Relaxed surfaces of Ag2BeSiS4 (I-4)

Miller indices refer to the conventional cell with roughly a = 5.6 Å, c = 9.7 Å. A slab's termination, or an adsorbate's site, needn't be the most stable one. Unless it was free, the lattice is the bulk crystal's, which may come from another functional.

A (001) slab (12 Ag, 6 Be, 24 S and 6 Si atoms), relaxed in r2SCAN with the first 20 atoms held:
48
Lattice="5.6294 0 0 0 11.2588 0 0 0 28.8727" pbc="T T F"
Ag 0 0 12.024
Be 2.815 2.815 12.024
Ag 0 5.629 12.024
Be 2.815 8.444 12.024
S 4.222 1.768 13.213
S 1.408 3.861 13.213
S 4.222 7.398 13.213
S 1.408 9.491 13.213
Ag 2.815 0 14.436
Si 0 2.815 14.436
Ag 2.815 5.629 14.436
Si 0 8.444 14.436
S 1.046 1.407 15.66
S 4.583 4.222 15.66
S 1.046 7.037 15.66
S 4.583 9.852 15.66
Be 0 0 16.848
Ag 2.815 2.815 16.848
Be 0 5.629 16.848
Ag 2.815 8.444 16.848
S 1.736 4.785 8.022
Ag 3.266 2.963 8.139
S 4.368 0.859 8.334
S 4.318 6.764 8.331
S 1.515 10.303 8.332
Be 0.522 0.547 9.179
Ag 0.006 4.064 9.445
Ag 0.138 8.416 9.437
Si 2.904 5.848 9.47
Si 2.983 11.09 9.6
S 1.766 1.305 10.683
S 3.746 4.307 10.898
S 1.759 7.065 10.853
S 3.988 9.77 10.877
S 4.239 1.056 18.03
S 1.357 4.523 18.03
S 1.433 10.209 17.958
S 4.141 6.705 18.163
Si 2.804 0.032 19.238
Ag 0.388 8.31 19.296
Si 2.802 5.33 19.402
Ag 0.071 2.755 19.519
Be 3.342 7.921 19.7
S 3.728 9.742 20.479
S 1.894 1.303 20.618
S 3.872 4.1 20.58
S 1.937 6.874 20.625
Ag 0.131 10.961 20.769

A (103) slab (8 Ag, 4 Be, 16 S and 4 Si atoms), relaxed in r2SCAN with the first 12 atoms held:
32
Lattice="5.6294 0 0 -2.8147 9.725 0 0 0 25.4151" pbc="T T F"
S 1.768 5.419 10.9
Be 2.815 7.23 11.234
S 1.408 8.729 11.747
Ag 0 1.146 11.932
S 3.861 2.974 12.296
Ag 0 4.786 12.63
S -1.408 6.911 12.785
Si 0 8.427 13.328
S 1.768 0.531 13.692
Be 2.815 2.342 14.026
S 1.408 3.841 14.539
Ag 2.815 5.983 14.724
S 1.243 7.087 7.105
S 4.614 0.714 7.841
Si 2.221 8.417 8.228
S 4.208 3.858 8.923
Be -0.245 2.208 9.024
Ag 0.057 5.932 8.996
S -1.814 7.931 9.501
Ag 0.202 9.646 9.697
S 1.505 1.999 9.993
Si 2.845 3.626 10.544
S 1.067 7.829 15.059
S 4.248 2.01 15.579
Ag -2.738 9.613 15.843
Si 0.03 3.54 16.175
S -1.023 5.419 16.504
Be -0.405 7.425 16.458
Ag 2.437 1.096 17.166
Ag 2.74 4.428 17.618
S -1.35 8.612 17.633
S 0.867 3.017 18.014

A (231) slab (14 Ag, 7 Be, 28 S and 7 Si atoms), relaxed in r2SCAN with the first 22 atoms held:
56
Lattice="6.2545 0 0 0.1581 15.8594 0 0 0 25.962" pbc="T T F"
Ag 1.346 9.915 11.056
Ag 3.127 0.5 11.441
S 5.5 1.486 11.449
Be 5.067 6.943 11.826
S 2.8 13.865 11.824
S 0.833 7.57 11.927
S 4.88 4.851 12.105
Si 0.752 13.387 12.212
Ag 2.533 3.971 12.597
Ag 4.473 10.415 12.982
S 0.591 11.402 12.99
Be 6.254 0.999 13.368
S 3.988 7.921 13.365
S 2.021 1.626 13.468
S 6.225 14.767 13.646
Si 1.94 7.443 13.753
Ag 3.879 13.886 14.138
Ag 5.661 4.471 14.523
S 1.779 5.458 14.531
S 5.175 1.977 14.906
Be 1.346 10.914 14.909
S 3.367 11.541 15.01
S 4.925 0.13 6.925
Si 3.65 15.353 8.168
S 3.255 13.298 8.326
S 0.393 9.863 8.53
S 4.48 3.477 8.834
Ag 1.034 12.223 8.864
S 2.05 0.775 9.043
Ag 5.78 0.099 9.271
Be 2.71 2.695 9.345
Si 5.028 9.398 9.668
S 4.562 7.383 9.769
S 1.377 3.987 10.155
Be 3.896 12.889 10.307
Ag 2.364 6.29 10.413
S 5.879 13.585 10.396
S 3.706 10.76 10.529
Si 5.569 3.474 10.625
S 0.961 8.798 15.094
Si 3.153 1.507 15.324
Be 3.092 4.746 15.993
Ag 0.584 14.585 16.048
S 3.156 15.372 16.078
Ag 5.103 7.773 16.27
S 0.291 11.901 16.429
S 2.444 2.887 16.734
S 4.75 5.421 16.675
Ag 2.501 8.771 16.904
Si 4.506 11.4 16.886
Ag 0.31 1.57 17.044
Be 4.48 14.682 17.555
S 4.469 9.583 17.937
S 3.849 12.885 18.297
Ag 1.464 13.513 18.431
S 6.095 15.454 18.362

A (231) slab (14 Ag, 7 Be, 28 S and 7 Si atoms), relaxed in r2SCAN with the first 20 atoms held:
56
Lattice="6.2545 0 0 0.1581 15.8594 0 0 0 24.814" pbc="T T F"
S 5.9 13.514 10.386
S 3.692 10.796 10.564
Si 5.661 3.472 10.67
Ag 1.346 9.915 11.056
Ag 3.127 0.5 11.441
S 5.5 1.486 11.449
Be 5.067 6.943 11.826
S 2.8 13.865 11.824
S 0.833 7.57 11.927
S 4.88 4.851 12.105
Si 0.752 13.387 12.212
Ag 2.533 3.971 12.597
Ag 4.473 10.415 12.982
S 0.591 11.402 12.99
Be 6.254 0.999 13.368
S 3.988 7.921 13.365
S 2.021 1.626 13.468
S 6.225 14.767 13.646
Si 1.94 7.443 13.753
Ag 3.879 13.886 14.138
S 4.996 0.214 6.976
S 1.055 6.718 7.006
S 3.26 9.496 7.318
Be 1.477 8.502 7.667
Si 3.706 15.385 8.17
Ag 5.361 6.034 8.257
S 3.269 13.349 8.301
S 0.201 9.831 8.691
S 4.583 3.518 8.849
Ag 1.094 12.141 8.791
S 2.119 0.841 9.053
Si 4.375 9.377 9.052
Ag 2.004 6.385 9.235
Ag 5.886 0.001 9.3
Be 2.757 2.77 9.344
S 4.184 7.435 9.986
S 1.458 4.028 10.279
Be 3.87 12.833 10.267
S 1.67 5.436 14.527
Ag 5.368 4.701 14.728
S 5.08 2.033 14.775
Be 1.364 10.894 14.93
S 3.421 11.539 15.02
Si 3.085 1.407 15.335
S 1.286 8.779 15.314
Ag 5.418 7.517 15.477
Ag 1.207 14.143 15.744
Be 2.939 4.807 16.02
S 3.265 15.383 16.226
Ag 0.284 2.635 16.535
S 0.369 11.841 16.541
Si 4.69 11.053 16.615
S 2.625 2.911 16.831
S 4.38 5.786 16.919
Ag 3.125 8.03 16.957
S 4.142 9.965 18.191
